Relaxed structures: ScZrRh6

One point defect at a time was put into ScZrRh6: Sc vacancy; Rh vacancy (site 2 of 2). The perfect cell has 32 atoms. Its lattice was held, and the atoms relaxed.

ScZrRh6 (P4/mmm), relaxed in PBEsol:
{"group": "P4/mmm", "cell": {"a": 5.498, "c": 3.89}, "sites": [["Rh", "2f", 0, 0.5, 0], ["Rh", "4k", 0.2487, 0.2487, 0.5], ["Sc", "1a", 0, 0, 0], ["Zr", "1c", 0.5, 0.5, 0]]}

A neutral Sc vacancy in ScZrRh6 (P4/mmm), 32-atom cell, relaxed in r2SCAN:
{"group": "I4/mmm", "cell": {"a": 11.065, "c": 7.831}, "sites": [["Rh", "8i", 0, 0.244, 0], ["Rh", "8j", 0, 0.2494, 0.5], ["Rh", "16k", 0.1247, 0.3753, 0.25], ["Rh", "16m", 0.1206, 0.1206, 0.2393], ["Sc", "2b", 0, 0, 0.5], ["Sc", "4c", 0, 0.5, 0], ["Zr", "8h", 0.2457, 0.2457, 0.5]]}

A neutral Sc vacancy in ScZrRh6 (P4/mmm), 32-atom cell, relaxed in PBEsol:
{"group": "I4/mmm", "cell": {"a": 10.997, "c": 7.779}, "sites": [["Rh", "8i", 0, 0.2439, 0], ["Rh", "8j", 0, 0.2494, 0.5], ["Rh", "16k", 0.1247, 0.3753, 0.25], ["Rh", "16m", 0.1206, 0.1206, 0.2395], ["Sc", "2b", 0, 0, 0.5], ["Sc", "4c", 0, 0.5, 0], ["Zr", "8h", 0.246, 0.246, 0.5]]}

A neutral Rh vacancy (site 2 of 2) in ScZrRh6 (P4/mmm), 32-atom cell, relaxed in r2SCAN:
{"group": "Fmm2", "cell": {"a": 7.831, "b": 15.648, "c": 15.648}, "sites": [["Rh", "4a", 0, 0, 0.1257], ["Rh", "4a", 0, 0, 0.3738], ["Rh", "4a", 0, 0, 0.8753], ["Rh", "8c", 0, 0.1229, 0.2504], ["Rh", "8c", 0, 0.1241, 0.9999], ["Rh", "8c", 0, 0.1269, 0.7502], ["Rh", "8c", 0, 0.1271, 0.5014], ["Rh", "8c", 0, 0.249, 0.1245], ["Rh", "8c", 0, 0.2498, 0.3758], ["Rh", "16e", 0.2461, 0.1272, 0.6246], ["Rh", "16e", 0.2497, 0.1229, 0.3749], ["Sc", "8b", 0.25, 0.25, 0.4982], ["Sc", "8d", 0.242, 0, 0.7454], ["Zr", "8b", 0.25, 0.25, 0.2518], ["Zr", "8d", 0.245, 0, 0.5031]]}

A neutral Rh vacancy (site 2 of 2) in ScZrRh6 (P4/mmm), 32-atom cell, relaxed in PBEsol:
{"group": "Fmm2", "cell": {"a": 7.779, "b": 15.552, "c": 15.552}, "sites": [["Rh", "4a", 0, 0, 0.1263], ["Rh", "4a", 0, 0, 0.3744], ["Rh", "4a", 0, 0, 0.6245], ["Rh", "8c", 0, 0.1228, 0.2496], ["Rh", "8c", 0, 0.1241, 0.5001], ["Rh", "8c", 0, 0.1269, 0.7497], ["Rh", "8c", 0, 0.1273, 0.9987], ["Rh", "8c", 0, 0.2491, 0.3754], ["Rh", "8c", 0, 0.2499, 0.1242], ["Rh", "16e", 0.2465, 0.1273, 0.8754], ["Rh", "16e", 0.2496, 0.1228, 0.1251], ["Sc", "8b", 0.25, 0.25, 0.0018], ["Sc", "8d", 0.2412, 0, 0.755], ["Zr", "8b", 0.25, 0.25, 0.2482], ["Zr", "8d", 0.2443, 0, 0.9966]]}
